Relaxed structures from a DFT study of an adlayer of atomic Rh on Rh(211)

They can include metastable forms and reference structures, such as a clean host or a free molecule. Learned potentials proposed many of the starting structures, and made any amorphous part.

A slab (Rh73), relaxed in rev-vdW-DF2 with the first 36 atoms held:
73
Lattice="10.4379 0 0 -2.0876 10.227 0 0 0 25" pbc="T T F"
Rh 9.394 0.852 6
Rh 7.307 2.557 6
Rh 5.219 4.261 6
Rh 3.131 5.966 6
Rh 1.044 7.67 6
Rh -1.044 9.375 6
Rh 3.479 0 6.778
Rh 1.392 1.704 6.778
Rh -0.696 3.409 6.778
Rh 7.654 5.114 6.778
Rh 5.567 6.818 6.778
Rh 3.479 8.523 6.778
Rh 5.915 0.852 7.556
Rh 3.827 2.557 7.556
Rh 1.74 4.261 7.556
Rh -0.348 5.966 7.556
Rh 8.002 7.67 7.556
Rh 5.915 9.375 7.556
Rh 0 0 8.334
Rh 8.35 1.704 8.334
Rh 6.263 3.409 8.334
Rh 4.175 5.114 8.334
Rh 2.088 6.818 8.334
Rh 0 8.523 8.334
Rh 2.436 0.852 9.112
Rh 0.348 2.557 9.112
Rh 8.698 4.261 9.112
Rh 6.611 5.966 9.112
Rh 4.523 7.67 9.112
Rh 2.436 9.375 9.112
Rh 6.959 0 9.89
Rh 4.871 1.704 9.89
Rh 2.783 3.409 9.89
Rh 0.696 5.114 9.89
Rh -1.392 6.818 9.89
Rh 6.959 8.523 9.89
Rh 1.033 7.656 10.647
Rh 9.381 0.84 10.656
Rh 7.299 2.547 10.656
Rh 5.21 4.246 10.656
Rh 3.116 5.952 10.659
Rh -1.054 9.357 10.659
Rh 1.371 1.681 11.405
Rh 9.723 3.386 11.4
Rh 7.636 5.09 11.4
Rh 5.548 6.793 11.405
Rh 3.459 8.498 11.4
Rh 1.372 10.202 11.4
Rh 5.906 0.841 12.18
Rh 3.829 2.549 12.18
Rh 1.737 4.253 12.177
Rh -0.354 5.958 12.17
Rh 7.995 7.666 12.177
Rh 5.907 9.375 12.18
Rh 8.352 1.704 13.043
Rh 6.262 3.41 13.043
Rh 4.17 5.105 13.026
Rh 2.119 6.801 13.02
Rh -0.023 8.55 13.02
Rh 8.343 10.22 13.026
Rh 2.421 0.858 13.713
Rh 0.338 2.558 13.702
Rh 8.692 4.253 13.7
Rh 6.614 5.956 13.702
Rh 4.531 7.657 13.712
Rh 2.422 9.358 13.749
Rh 4.831 1.661 14.415
Rh 2.748 3.37 14.418
Rh 0.681 5.092 14.437
Rh 9.028 6.799 14.437
Rh 6.927 8.48 14.418
Rh 4.836 10.179 14.415
Rh 0.973 7.583 15.139

A slab (Rh73), relaxed in rev-vdW-DF2 with the first 36 atoms held:
73
Lattice="10.4379 0 0 -2.0876 10.227 0 0 0 25" pbc="T T F"
Rh 9.394 0.852 6
Rh 7.307 2.557 6
Rh 5.219 4.261 6
Rh 3.131 5.966 6
Rh 1.044 7.67 6
Rh -1.044 9.375 6
Rh 3.479 0 6.778
Rh 1.392 1.704 6.778
Rh -0.696 3.409 6.778
Rh 7.654 5.114 6.778
Rh 5.567 6.818 6.778
Rh 3.479 8.523 6.778
Rh 5.915 0.852 7.556
Rh 3.827 2.557 7.556
Rh 1.74 4.261 7.556
Rh -0.348 5.966 7.556
Rh 8.002 7.67 7.556
Rh 5.915 9.375 7.556
Rh 0 0 8.334
Rh 8.35 1.704 8.334
Rh 6.263 3.409 8.334
Rh 4.175 5.114 8.334
Rh 2.088 6.818 8.334
Rh 0 8.523 8.334
Rh 2.436 0.852 9.112
Rh 0.348 2.557 9.112
Rh 8.698 4.261 9.112
Rh 6.611 5.966 9.112
Rh 4.523 7.67 9.112
Rh 2.436 9.375 9.112
Rh 6.959 0 9.89
Rh 4.871 1.704 9.89
Rh 2.783 3.409 9.89
Rh 0.696 5.114 9.89
Rh -1.392 6.818 9.89
Rh 6.959 8.523 9.89
Rh 9.375 0.847 10.634
Rh -1.045 9.354 10.634
Rh 7.295 2.545 10.658
Rh 5.21 4.251 10.66
Rh 3.124 5.955 10.66
Rh 1.035 7.657 10.658
Rh 1.38 1.69 11.387
Rh 9.723 3.383 11.414
Rh 7.635 5.09 11.406
Rh 5.547 6.794 11.404
Rh 3.46 8.499 11.406
Rh 1.37 10.203 11.415
Rh 5.908 0.854 12.18
Rh 3.812 2.543 12.189
Rh 1.73 4.244 12.188
Rh -0.345 5.96 12.18
Rh 8.004 7.651 12.172
Rh 5.895 9.373 12.172
Rh 8.337 10.21 12.863
Rh 8.335 1.71 13.036
Rh 6.252 3.408 13.042
Rh 4.174 5.112 13.048
Rh 2.089 6.808 13.042
Rh 0.009 8.508 13.035
Rh 8.681 4.259 13.706
Rh 6.612 5.986 13.714
Rh 4.542 7.676 13.714
Rh 2.436 9.358 13.706
Rh 2.412 0.823 13.758
Rh 0.323 2.531 13.755
Rh 4.828 1.655 14.417
Rh 2.747 3.364 14.432
Rh 0.656 5.062 14.417
Rh 9.024 6.785 14.428
Rh 7.006 8.581 14.428
Rh 4.843 10.199 14.429
Rh 0.252 0.331 15.238

A slab (Rh76), relaxed in rev-vdW-DF2 with the first 36 atoms held:
76
Lattice="10.4379 0 0 -2.0876 10.227 0 0 0 25" pbc="T T F"
Rh 9.394 0.852 6
Rh 7.307 2.557 6
Rh 5.219 4.261 6
Rh 3.131 5.966 6
Rh 1.044 7.67 6
Rh -1.044 9.375 6
Rh 3.479 0 6.778
Rh 1.392 1.704 6.778
Rh -0.696 3.409 6.778
Rh 7.654 5.114 6.778
Rh 5.567 6.818 6.778
Rh 3.479 8.523 6.778
Rh 5.915 0.852 7.556
Rh 3.827 2.557 7.556
Rh 1.74 4.261 7.556
Rh -0.348 5.966 7.556
Rh 8.002 7.67 7.556
Rh 5.915 9.375 7.556
Rh 0 0 8.334
Rh 8.35 1.704 8.334
Rh 6.263 3.409 8.334
Rh 4.175 5.114 8.334
Rh 2.088 6.818 8.334
Rh 0 8.523 8.334
Rh 2.436 0.852 9.112
Rh 0.348 2.557 9.112
Rh 8.698 4.261 9.112
Rh 6.611 5.966 9.112
Rh 4.523 7.67 9.112
Rh 2.436 9.375 9.112
Rh 6.959 0 9.89
Rh 4.871 1.704 9.89
Rh 2.783 3.409 9.89
Rh 0.696 5.114 9.89
Rh -1.392 6.818 9.89
Rh 6.959 8.523 9.89
Rh 9.386 0.847 10.647
Rh 3.127 5.957 10.647
Rh 7.297 2.542 10.656
Rh 5.207 4.249 10.656
Rh 1.042 7.66 10.657
Rh -1.053 9.371 10.657
Rh 1.372 1.684 11.42
Rh 9.727 3.394 11.421
Rh 7.644 5.101 11.43
Rh 5.556 6.801 11.421
Rh 3.464 8.499 11.42
Rh 1.373 10.204 11.422
Rh 5.901 0.832 12.172
Rh 3.81 2.54 12.172
Rh 1.722 4.245 12.181
Rh -0.354 5.955 12.188
Rh 7.993 7.662 12.188
Rh 5.902 9.354 12.181
Rh 6.261 3.407 12.948
Rh 8.353 1.704 12.964
Rh 4.174 5.116 12.964
Rh 2.066 6.838 13.02
Rh -0.007 8.514 13.024
Rh -2.064 10.21 13.02
Rh 2.443 0.849 13.727
Rh 2.431 9.382 13.727
Rh 0.354 2.541 13.777
Rh 8.704 4.259 13.8
Rh 6.607 5.971 13.8
Rh 4.506 7.672 13.777
Rh 0.693 5.097 14.448
Rh 9.016 6.781 14.424
Rh 6.943 8.516 14.447
Rh 4.856 1.686 14.467
Rh 2.779 3.384 14.469
Rh 4.848 10.218 14.469
Rh 9.313 0.832 15.18
Rh 7.245 2.518 15.187
Rh 5.193 4.194 15.187
Rh 3.128 5.882 15.18

A slab (Rh76), relaxed in rev-vdW-DF2 with the first 36 atoms held:
76
Lattice="10.4379 0 0 -2.0876 10.227 0 0 0 25" pbc="T T F"
Rh 9.394 0.852 6
Rh 7.307 2.557 6
Rh 5.219 4.261 6
Rh 3.131 5.966 6
Rh 1.044 7.67 6
Rh -1.044 9.375 6
Rh 3.479 0 6.778
Rh 1.392 1.704 6.778
Rh -0.696 3.409 6.778
Rh 7.654 5.114 6.778
Rh 5.567 6.818 6.778
Rh 3.479 8.523 6.778
Rh 5.915 0.852 7.556
Rh 3.827 2.557 7.556
Rh 1.74 4.261 7.556
Rh -0.348 5.966 7.556
Rh 8.002 7.67 7.556
Rh 5.915 9.375 7.556
Rh 0 0 8.334
Rh 8.35 1.704 8.334
Rh 6.263 3.409 8.334
Rh 4.175 5.114 8.334
Rh 2.088 6.818 8.334
Rh 0 8.523 8.334
Rh 2.436 0.852 9.112
Rh 0.348 2.557 9.112
Rh 8.698 4.261 9.112
Rh 6.611 5.966 9.112
Rh 4.523 7.67 9.112
Rh 2.436 9.375 9.112
Rh 6.959 0 9.89
Rh 4.871 1.704 9.89
Rh 2.783 3.409 9.89
Rh 0.696 5.114 9.89
Rh -1.392 6.818 9.89
Rh 6.959 8.523 9.89
Rh 7.302 2.551 10.645
Rh 3.119 5.955 10.646
Rh -1.052 9.361 10.646
Rh 9.388 0.844 10.661
Rh 5.212 4.253 10.661
Rh 1.038 7.663 10.658
Rh 1.378 1.682 11.43
Rh 9.723 3.386 11.418
Rh 7.636 5.09 11.418
Rh 5.548 6.8 11.43
Rh 3.469 8.508 11.422
Rh 1.38 10.214 11.422
Rh 5.906 0.841 12.179
Rh 3.815 2.546 12.189
Rh 1.728 4.247 12.175
Rh -0.366 5.943 12.175
Rh 7.991 7.656 12.175
Rh 5.907 9.36 12.189
Rh 10.418 0.013 13.011
Rh 8.379 1.684 13.018
Rh 6.237 3.432 13.018
Rh 4.192 5.096 13.011
Rh 2.1 6.813 12.956
Rh -0.007 8.534 12.956
Rh 0.35 2.56 13.741
Rh 6.614 5.968 13.741
Rh 2.434 0.862 13.801
Rh 8.691 4.252 13.771
Rh 4.533 7.671 13.801
Rh 2.433 9.371 13.782
Rh 4.855 1.685 14.445
Rh 2.766 3.409 14.45
Rh 6.962 8.506 14.45
Rh 4.856 10.207 14.445
Rh 0.675 5.092 14.465
Rh 9.029 6.793 14.465
Rh 7.248 2.485 15.139
Rh 3.045 5.964 15.185
Rh 0.996 7.611 15.178
Rh -1.028 9.29 15.185

A slab (Rh78), relaxed in rev-vdW-DF2 with the first 36 atoms held:
78
Lattice="10.4379 0 0 -2.0876 10.227 0 0 0 25" pbc="T T F"
Rh 9.394 0.852 6
Rh 7.307 2.557 6
Rh 5.219 4.261 6
Rh 3.131 5.966 6
Rh 1.044 7.67 6
Rh -1.044 9.375 6
Rh 3.479 0 6.778
Rh 1.392 1.704 6.778
Rh -0.696 3.409 6.778
Rh 7.654 5.114 6.778
Rh 5.567 6.818 6.778
Rh 3.479 8.523 6.778
Rh 5.915 0.852 7.556
Rh 3.827 2.557 7.556
Rh 1.74 4.261 7.556
Rh -0.348 5.966 7.556
Rh 8.002 7.67 7.556
Rh 5.915 9.375 7.556
Rh 0 0 8.334
Rh 8.35 1.704 8.334
Rh 6.263 3.409 8.334
Rh 4.175 5.114 8.334
Rh 2.088 6.818 8.334
Rh 0 8.523 8.334
Rh 2.436 0.852 9.112
Rh 0.348 2.557 9.112
Rh 8.698 4.261 9.112
Rh 6.611 5.966 9.112
Rh 4.523 7.67 9.112
Rh 2.436 9.375 9.112
Rh 6.959 0 9.89
Rh 4.871 1.704 9.89
Rh 2.783 3.409 9.89
Rh 0.696 5.114 9.89
Rh -1.392 6.818 9.89
Rh 6.959 8.523 9.89
Rh 9.39 0.848 10.652
Rh 7.303 2.552 10.652
Rh 5.215 4.256 10.652
Rh 3.128 5.961 10.652
Rh 1.04 7.665 10.652
Rh -1.048 9.37 10.652
Rh 1.38 1.69 11.435
Rh 9.73 3.395 11.435
Rh 7.643 5.099 11.435
Rh 5.556 6.804 11.435
Rh 3.468 8.508 11.435
Rh 1.38 10.213 11.435
Rh 5.897 0.831 12.181
Rh 3.81 2.535 12.181
Rh 1.722 4.24 12.181
Rh -0.365 5.945 12.181
Rh 7.985 7.649 12.181
Rh 5.897 9.353 12.181
Rh -0.001 0 12.964
Rh 8.35 1.704 12.964
Rh 6.262 3.408 12.964
Rh 4.175 5.113 12.964
Rh 2.087 6.818 12.964
Rh 0 8.522 12.964
Rh 2.436 0.853 13.805
Rh 0.348 2.558 13.805
Rh 8.699 4.262 13.806
Rh 6.611 5.967 13.806
Rh 4.524 7.671 13.806
Rh 2.436 9.376 13.805
Rh 4.863 1.694 14.474
Rh 2.775 3.399 14.474
Rh 0.687 5.103 14.474
Rh 9.037 6.807 14.474
Rh 6.95 8.512 14.474
Rh 4.862 10.217 14.474
Rh 9.356 0.806 15.198
Rh 7.27 2.511 15.198
Rh 5.181 4.216 15.198
Rh 3.093 5.92 15.198
Rh 1.005 7.623 15.199
Rh -1.082 9.327 15.199

A slab (Rh78), relaxed in rev-vdW-DF2 with the first 36 atoms held:
78
Lattice="10.4379 0 0 -2.0876 10.227 0 0 0 25" pbc="T T F"
Rh 9.394 0.852 6
Rh 7.307 2.557 6
Rh 5.219 4.261 6
Rh 3.131 5.966 6
Rh 1.044 7.67 6
Rh -1.044 9.375 6
Rh 3.479 0 6.778
Rh 1.392 1.704 6.778
Rh -0.696 3.409 6.778
Rh 7.654 5.114 6.778
Rh 5.567 6.818 6.778
Rh 3.479 8.523 6.778
Rh 5.915 0.852 7.556
Rh 3.827 2.557 7.556
Rh 1.74 4.261 7.556
Rh -0.348 5.966 7.556
Rh 8.002 7.67 7.556
Rh 5.915 9.375 7.556
Rh 0 0 8.334
Rh 8.35 1.704 8.334
Rh 6.263 3.409 8.334
Rh 4.175 5.114 8.334
Rh 2.088 6.818 8.334
Rh 0 8.523 8.334
Rh 2.436 0.852 9.112
Rh 0.348 2.557 9.112
Rh 8.698 4.261 9.112
Rh 6.611 5.966 9.112
Rh 4.523 7.67 9.112
Rh 2.436 9.375 9.112
Rh 6.959 0 9.89
Rh 4.871 1.704 9.89
Rh 2.783 3.409 9.89
Rh 0.696 5.114 9.89
Rh -1.392 6.818 9.89
Rh 6.959 8.523 9.89
Rh 3.126 5.962 10.644
Rh 9.389 0.849 10.652
Rh 7.302 2.552 10.651
Rh 5.215 4.254 10.665
Rh 1.036 7.663 10.654
Rh -1.055 9.36 10.653
Rh 1.382 1.684 11.435
Rh 9.729 3.395 11.424
Rh 7.642 5.096 11.429
Rh 5.548 6.798 11.43
Rh 3.46 8.508 11.426
Rh 1.38 10.214 11.425
Rh 5.903 0.834 12.183
Rh 3.815 2.542 12.193
Rh 1.726 4.245 12.191
Rh -0.365 5.943 12.186
Rh 7.987 7.651 12.18
Rh 5.897 9.353 12.19
Rh -0.011 8.52 12.95
Rh 8.348 1.711 12.967
Rh 6.232 3.413 13.021
Rh 4.199 5.089 13.017
Rh 2.088 6.812 12.963
Rh 8.349 10.218 12.956
Rh 6.614 5.979 13.748
Rh 2.414 0.893 13.8
Rh 0.339 2.553 13.783
Rh 8.69 4.264 13.795
Rh 4.52 7.656 13.776
Rh 2.47 9.357 13.785
Rh 4.855 1.676 14.488
Rh 2.773 3.417 14.471
Rh 0.673 5.113 14.477
Rh 9.033 6.813 14.478
Rh 6.966 8.506 14.481
Rh 4.878 10.203 14.488
Rh 9.363 0.792 15.196
Rh 7.305 2.475 15.186
Rh 3.055 5.947 15.182
Rh 1.012 7.647 15.216
Rh -1.061 9.358 15.217
Rh 1.329 10.143 15.909

A slab (Rh80), relaxed in rev-vdW-DF2 with the first 36 atoms held:
80
Lattice="10.4379 0 0 -2.0876 10.227 0 0 0 25" pbc="T T F"
Rh 9.394 0.852 6
Rh 7.307 2.557 6
Rh 5.219 4.261 6
Rh 3.131 5.966 6
Rh 1.044 7.67 6
Rh -1.044 9.375 6
Rh 3.479 0 6.778
Rh 1.392 1.704 6.778
Rh -0.696 3.409 6.778
Rh 7.654 5.114 6.778
Rh 5.567 6.818 6.778
Rh 3.479 8.523 6.778
Rh 5.915 0.852 7.556
Rh 3.827 2.557 7.556
Rh 1.74 4.261 7.556
Rh -0.348 5.966 7.556
Rh 8.002 7.67 7.556
Rh 5.915 9.375 7.556
Rh 0 0 8.334
Rh 8.35 1.704 8.334
Rh 6.263 3.409 8.334
Rh 4.175 5.114 8.334
Rh 2.088 6.818 8.334
Rh 0 8.523 8.334
Rh 2.436 0.852 9.112
Rh 0.348 2.557 9.112
Rh 8.698 4.261 9.112
Rh 6.611 5.966 9.112
Rh 4.523 7.67 9.112
Rh 2.436 9.375 9.112
Rh 6.959 0 9.89
Rh 4.871 1.704 9.89
Rh 2.783 3.409 9.89
Rh 0.696 5.114 9.89
Rh -1.392 6.818 9.89
Rh 6.959 8.523 9.89
Rh 7.304 2.551 10.647
Rh 3.126 5.962 10.647
Rh 9.395 0.847 10.65
Rh 5.213 4.254 10.652
Rh 1.038 7.67 10.65
Rh -1.046 9.373 10.656
Rh 1.387 1.698 11.432
Rh 9.729 3.395 11.437
Rh 7.64 5.099 11.428
Rh 5.556 6.801 11.428
Rh 3.468 8.507 11.437
Rh 1.386 10.221 11.432
Rh 5.9 0.833 12.196
Rh 3.812 2.538 12.192
Rh 1.724 4.243 12.196
Rh -0.364 5.948 12.199
Rh 7.989 7.654 12.191
Rh 5.901 9.355 12.199
Rh 8.348 1.696 12.965
Rh 6.255 3.395 12.954
Rh 4.163 5.104 12.954
Rh 2.079 6.814 12.964
Rh -0.008 8.52 12.971
Rh 8.349 10.219 12.972
Rh 6.615 5.971 13.733
Rh 2.439 0.857 13.811
Rh 0.345 2.555 13.8
Rh 8.728 4.241 13.774
Rh 4.497 7.695 13.774
Rh 2.434 9.372 13.8
Rh 6.947 0.012 14.503
Rh 4.869 1.704 14.486
Rh 2.783 3.407 14.486
Rh 0.709 5.105 14.503
Rh 9.046 6.799 14.553
Rh 6.94 8.519 14.553
Rh 9.354 0.812 15.203
Rh 7.3 2.557 15.227
Rh 5.193 4.23 15.243
Rh 3.132 5.959 15.227
Rh 1.012 7.624 15.203
Rh -1.082 9.328 15.201
Rh 7.573 5.072 15.944
Rh 5.543 6.731 15.944

A slab (Rh80), relaxed in rev-vdW-DF2 with the first 36 atoms held:
80
Lattice="10.4379 0 0 -2.0876 10.227 0 0 0 25" pbc="T T F"
Rh 9.394 0.852 6
Rh 7.307 2.557 6
Rh 5.219 4.261 6
Rh 3.131 5.966 6
Rh 1.044 7.67 6
Rh -1.044 9.375 6
Rh 3.479 0 6.778
Rh 1.392 1.704 6.778
Rh -0.696 3.409 6.778
Rh 7.654 5.114 6.778
Rh 5.567 6.818 6.778
Rh 3.479 8.523 6.778
Rh 5.915 0.852 7.556
Rh 3.827 2.557 7.556
Rh 1.74 4.261 7.556
Rh -0.348 5.966 7.556
Rh 8.002 7.67 7.556
Rh 5.915 9.375 7.556
Rh 0 0 8.334
Rh 8.35 1.704 8.334
Rh 6.263 3.409 8.334
Rh 4.175 5.114 8.334
Rh 2.088 6.818 8.334
Rh 0 8.523 8.334
Rh 2.436 0.852 9.112
Rh 0.348 2.557 9.112
Rh 8.698 4.261 9.112
Rh 6.611 5.966 9.112
Rh 4.523 7.67 9.112
Rh 2.436 9.375 9.112
Rh 6.959 0 9.89
Rh 4.871 1.704 9.89
Rh 2.783 3.409 9.89
Rh 0.696 5.114 9.89
Rh -1.392 6.818 9.89
Rh 6.959 8.523 9.89
Rh 7.304 2.553 10.647
Rh 1.041 7.667 10.647
Rh 9.392 0.844 10.656
Rh 5.212 4.258 10.656
Rh 3.13 5.958 10.656
Rh -1.051 9.371 10.656
Rh 1.384 1.695 11.425
Rh 9.734 3.388 11.437
Rh 7.636 5.102 11.437
Rh 5.559 6.808 11.425
Rh 3.471 8.502 11.437
Rh 1.373 10.215 11.437
Rh 5.898 0.832 12.202
Rh 3.811 2.535 12.191
Rh 1.721 4.241 12.191
Rh -0.365 5.945 12.202
Rh 7.987 7.649 12.191
Rh 5.897 9.355 12.191
Rh 8.345 1.697 12.967
Rh 6.257 3.403 12.967
Rh 4.162 5.098 12.965
Rh 2.083 6.811 12.967
Rh -0.006 8.516 12.967
Rh 8.338 10.211 12.966
Rh 2.475 0.838 13.797
Rh 0.326 2.592 13.797
Rh 8.689 4.25 13.778
Rh 6.65 5.953 13.798
Rh 4.503 7.706 13.798
Rh 2.427 9.364 13.778
Rh 6.96 0.005 14.503
Rh 4.876 1.708 14.503
Rh 2.768 3.389 14.53
Rh 0.698 5.12 14.503
Rh -1.387 6.82 14.503
Rh 6.944 8.504 14.53
Rh 9.376 0.838 15.228
Rh 7.275 2.516 15.21
Rh 5.206 4.241 15.227
Rh 3.114 5.948 15.227
Rh 1.01 7.632 15.21
Rh -1.054 9.354 15.228
Rh 1.318 1.616 15.92
Rh 5.495 6.729 15.92

A slab (Rh80), relaxed in rev-vdW-DF2 with the first 36 atoms held:
80
Lattice="10.4379 0 0 -2.0876 10.227 0 0 0 25" pbc="T T F"
Rh 9.394 0.852 6
Rh 7.307 2.557 6
Rh 5.219 4.261 6
Rh 3.131 5.966 6
Rh 1.044 7.67 6
Rh -1.044 9.375 6
Rh 3.479 0 6.778
Rh 1.392 1.704 6.778
Rh -0.696 3.409 6.778
Rh 7.654 5.114 6.778
Rh 5.567 6.818 6.778
Rh 3.479 8.523 6.778
Rh 5.915 0.852 7.556
Rh 3.827 2.557 7.556
Rh 1.74 4.261 7.556
Rh -0.348 5.966 7.556
Rh 8.002 7.67 7.556
Rh 5.915 9.375 7.556
Rh 0 0 8.334
Rh 8.35 1.704 8.334
Rh 6.263 3.409 8.334
Rh 4.175 5.114 8.334
Rh 2.088 6.818 8.334
Rh 0 8.523 8.334
Rh 2.436 0.852 9.112
Rh 0.348 2.557 9.112
Rh 8.698 4.261 9.112
Rh 6.611 5.966 9.112
Rh 4.523 7.67 9.112
Rh 2.436 9.375 9.112
Rh 6.959 0 9.89
Rh 4.871 1.704 9.89
Rh 2.783 3.409 9.89
Rh 0.696 5.114 9.89
Rh -1.392 6.818 9.89
Rh 6.959 8.523 9.89
Rh 5.209 4.245 10.649
Rh 3.124 5.96 10.65
Rh 1.039 7.665 10.646
Rh 9.39 0.85 10.653
Rh 7.305 2.549 10.651
Rh -1.048 9.372 10.666
Rh 1.38 1.692 11.429
Rh 9.731 3.405 11.427
Rh 7.641 5.102 11.423
Rh 5.555 6.801 11.432
Rh 3.469 8.508 11.415
Rh 1.384 10.208 11.434
Rh 5.904 0.832 12.205
Rh 3.814 2.542 12.192
Rh 1.722 4.243 12.197
Rh -0.36 5.958 12.205
Rh 8.001 7.667 12.207
Rh 5.908 9.367 12.201
Rh 6.253 3.397 12.95
Rh 4.165 5.092 12.948
Rh 8.35 1.701 12.977
Rh 2.08 6.814 12.954
Rh -0.03 8.534 13.03
Rh -2.069 10.205 13.025
Rh 2.445 0.859 13.747
Rh 6.625 5.968 13.723
Rh 4.513 7.68 13.718
Rh 0.347 2.545 13.787
Rh 8.725 4.247 13.791
Rh 2.409 9.395 13.778
Rh 4.855 1.716 14.498
Rh 2.787 3.407 14.489
Rh 0.707 5.095 14.494
Rh -1.383 6.809 14.527
Rh 6.949 8.517 14.516
Rh 6.929 0.012 14.564
Rh 9.319 0.826 15.19
Rh 7.279 2.563 15.229
Rh 5.199 4.245 15.237
Rh 3.123 5.931 15.249
Rh 1.082 7.603 15.206
Rh 7.562 5.123 15.961
Rh 5.537 6.764 15.951
Rh 3.503 8.426 15.957

A slab (Rh82), relaxed in rev-vdW-DF2 with the first 36 atoms held:
82
Lattice="10.4379 0 0 -2.0876 10.227 0 0 0 25" pbc="T T F"
Rh 9.394 0.852 6
Rh 7.307 2.557 6
Rh 5.219 4.261 6
Rh 3.131 5.966 6
Rh 1.044 7.67 6
Rh -1.044 9.375 6
Rh 3.479 0 6.778
Rh 1.392 1.704 6.778
Rh -0.696 3.409 6.778
Rh 7.654 5.114 6.778
Rh 5.567 6.818 6.778
Rh 3.479 8.523 6.778
Rh 5.915 0.852 7.556
Rh 3.827 2.557 7.556
Rh 1.74 4.261 7.556
Rh -0.348 5.966 7.556
Rh 8.002 7.67 7.556
Rh 5.915 9.375 7.556
Rh 0 0 8.334
Rh 8.35 1.704 8.334
Rh 6.263 3.409 8.334
Rh 4.175 5.114 8.334
Rh 2.088 6.818 8.334
Rh 0 8.523 8.334
Rh 2.436 0.852 9.112
Rh 0.348 2.557 9.112
Rh 8.698 4.261 9.112
Rh 6.611 5.966 9.112
Rh 4.523 7.67 9.112
Rh 2.436 9.375 9.112
Rh 6.959 0 9.89
Rh 4.871 1.704 9.89
Rh 2.783 3.409 9.89
Rh 0.696 5.114 9.89
Rh -1.392 6.818 9.89
Rh 6.959 8.523 9.89
Rh 5.214 4.255 10.644
Rh 9.391 0.848 10.654
Rh 7.306 2.548 10.651
Rh 3.123 5.964 10.651
Rh 1.041 7.667 10.654
Rh -1.045 9.373 10.655
Rh 1.383 1.702 11.436
Rh 9.734 3.403 11.425
Rh 7.644 5.098 11.432
Rh 5.553 6.804 11.432
Rh 3.475 8.514 11.425
Rh 1.391 10.218 11.436
Rh 5.903 0.834 12.207
Rh 3.813 2.54 12.208
Rh 1.724 4.246 12.207
Rh -0.36 5.956 12.207
Rh 7.996 7.662 12.214
Rh 5.907 9.361 12.207
Rh 8.339 1.686 12.967
Rh 6.25 3.39 12.954
Rh 4.159 5.097 12.954
Rh 2.072 6.803 12.967
Rh -0.003 8.514 12.977
Rh 8.343 10.222 12.977
Rh 8.702 4.265 13.738
Rh 6.612 5.967 13.719
Rh 4.526 7.675 13.738
Rh 2.43 0.846 13.792
Rh 0.374 2.546 13.791
Rh 2.419 9.398 13.791
Rh 4.868 1.714 14.507
Rh 2.793 3.408 14.507
Rh 6.942 0.004 14.56
Rh 0.703 5.098 14.56
Rh -1.384 6.816 14.58
Rh 6.955 8.53 14.579
Rh 9.38 0.851 15.234
Rh 5.206 4.246 15.249
Rh 1.045 7.656 15.234
Rh -1.074 9.338 15.212
Rh 7.285 2.549 15.252
Rh 3.128 5.943 15.252
Rh 9.66 3.392 15.961
Rh 7.594 5.075 15.966
Rh 5.541 6.752 15.966
Rh 3.479 8.438 15.962

A slab (Rh82), relaxed in rev-vdW-DF2 with the first 36 atoms held:
82
Lattice="10.4379 0 0 -2.0876 10.227 0 0 0 25" pbc="T T F"
Rh 9.394 0.852 6
Rh 7.307 2.557 6
Rh 5.219 4.261 6
Rh 3.131 5.966 6
Rh 1.044 7.67 6
Rh -1.044 9.375 6
Rh 3.479 0 6.778
Rh 1.392 1.704 6.778
Rh -0.696 3.409 6.778
Rh 7.654 5.114 6.778
Rh 5.567 6.818 6.778
Rh 3.479 8.523 6.778
Rh 5.915 0.852 7.556
Rh 3.827 2.557 7.556
Rh 1.74 4.261 7.556
Rh -0.348 5.966 7.556
Rh 8.002 7.67 7.556
Rh 5.915 9.375 7.556
Rh 0 0 8.334
Rh 8.35 1.704 8.334
Rh 6.263 3.409 8.334
Rh 4.175 5.114 8.334
Rh 2.088 6.818 8.334
Rh 0 8.523 8.334
Rh 2.436 0.852 9.112
Rh 0.348 2.557 9.112
Rh 8.698 4.261 9.112
Rh 6.611 5.966 9.112
Rh 4.523 7.67 9.112
Rh 2.436 9.375 9.112
Rh 6.959 0 9.89
Rh 4.871 1.704 9.89
Rh 2.783 3.409 9.89
Rh 0.696 5.114 9.89
Rh -1.392 6.818 9.89
Rh 6.959 8.523 9.89
Rh 9.392 0.846 10.648
Rh 3.126 5.962 10.648
Rh 7.301 2.55 10.652
Rh 5.214 4.254 10.652
Rh 1.039 7.668 10.656
Rh -1.045 9.37 10.656
Rh 1.383 1.694 11.438
Rh 9.729 3.397 11.424
Rh 7.646 5.103 11.433
Rh 5.558 6.803 11.424
Rh 3.471 8.512 11.438
Rh 1.387 10.221 11.424
Rh 5.899 0.831 12.205
Rh 3.81 2.537 12.205
Rh 1.722 4.247 12.216
Rh -0.356 5.954 12.206
Rh 7.993 7.66 12.206
Rh 5.904 9.354 12.216
Rh 8.338 1.69 12.957
Rh 6.242 3.384 12.962
Rh 4.163 5.098 12.957
Rh 2.079 6.801 12.977
Rh -0.007 8.513 12.966
Rh 8.336 10.215 12.977
Rh 8.71 4.258 13.729
Rh 6.606 5.977 13.728
Rh 2.41 0.877 13.79
Rh 0.363 2.541 13.778
Rh 4.504 7.681 13.778
Rh 2.465 9.354 13.79
Rh 6.959 0 14.52
Rh 2.784 3.41 14.521
Rh 4.861 1.692 14.552
Rh 0.704 5.111 14.58
Rh 9.041 6.811 14.562
Rh 6.955 8.53 14.58
Rh 9.377 0.853 15.234
Rh 7.283 2.533 15.248
Rh 5.2 4.233 15.248
Rh 3.136 5.949 15.234
Rh 1.028 7.65 15.231
Rh -1.06 9.355 15.231
Rh 1.331 10.152 15.918
Rh 9.652 3.404 15.963
Rh 7.604 5.051 15.955
Rh 5.581 6.729 15.963
